Relaxed crystal structures

TaBO4 (I41/amd), relaxed in PBE:
{"group": "I4_1/amd", "origin": 2, "cell": {"a": 6.279, "c": 5.517}, "sites": [["Ta", "4a", 0, 0.75, 0.125], ["B", "4b", 0, 0.25, 0.375], ["O", "16h", 0, 0.0721, 0.1992]]}

LiBO2 (I-42d), relaxed in PBE:
{"group": "I-42d", "cell": {"a": 4.21, "c": 6.609}, "sites": [["B", "4a", 0, 0, 0], ["Li", "4b", 0, 0, 0.5], ["O", "8d", 0.1578, 0.25, 0.125]]}

BeB2O4 (I-42d), relaxed in PBE:
{"group": "I-42d", "cell": {"a": 5.703, "c": 5.773}, "sites": [["Be", "4b", 0, 0, 0.5], ["B", "8d", 0.1105, 0.25, 0.125], ["O", "16e", 0.2684, 0.4584, 0.163]]}

BeB2O4 (P21/m), relaxed in PBE:
{"group": "P2_1/m", "cell": {"a": 6.849, "b": 2.552, "c": 6.782, "beta": 120.39}, "sites": [["Be", "2e", 0.1682, 0.25, 0.7734], ["B", "2e", 0.2254, 0.25, 0.4059], ["B", "2e", 0.584, 0.25, 0.8064], ["O", "2e", 0.3444, 0.25, 0.057], ["O", "2e", 0.9866, 0.25, 0.2981], ["O", "2e", 0.6972, 0.25, 0.6645], ["O", "2e", 0.3359, 0.25, 0.6569]]}

BeB2O4 (I-4), relaxed in PBE:
{"group": "I-4", "cell": {"a": 3.79, "c": 6.903}, "sites": [["Be", "2a", 0, 0, 0], ["B", "2b", 0, 0, 0.5], ["B", "2c", 0, 0.5, 0.25], ["O", "8g", 0.2385, 0.3006, 0.1204]]}

BeB2O4 (Pc), relaxed in PBE:
{"group": "Pn", "cell": {"a": 5.37, "b": 4.419, "c": 4.252, "beta": 90.24}, "sites": [["Be", "2a", 0.25, 0.3338, 0], ["B", "2a", -0.0005, 0.8186, 0.0004], ["B", "2a", 0.7493, 0.3242, 0.0024], ["O", "2a", 0.0175, 0.7822, 0.3485], ["O", "2a", 0.4805, 0.8566, 0.425], ["O", "2a", 0.2839, 0.3591, 0.385], ["O", "2a", 0.7167, 0.3258, 0.3496]]}

BeB2O4 (Pmn21), relaxed in PBE:
{"group": "Pmn2_1", "cell": {"a": 5.043, "b": 4.681, "c": 4.243}, "sites": [["Be", "2a", 0, 0.8348, 0], ["B", "4b", 0.2496, 0.347, 0.0027], ["O", "2a", 0, 0.7921, 0.3848], ["O", "2a", 0, 0.1763, 0.9252], ["O", "4b", 0.2649, 0.3694, 0.351]]}

NbBO4 (I41/amd), relaxed in PBE:
{"group": "I4_1/amd", "origin": 2, "cell": {"a": 6.29, "c": 5.504}, "sites": [["Nb", "4a", 0, 0.75, 0.125], ["B", "4b", 0, 0.25, 0.375], ["O", "16h", 0, 0.0725, 0.1992]]}
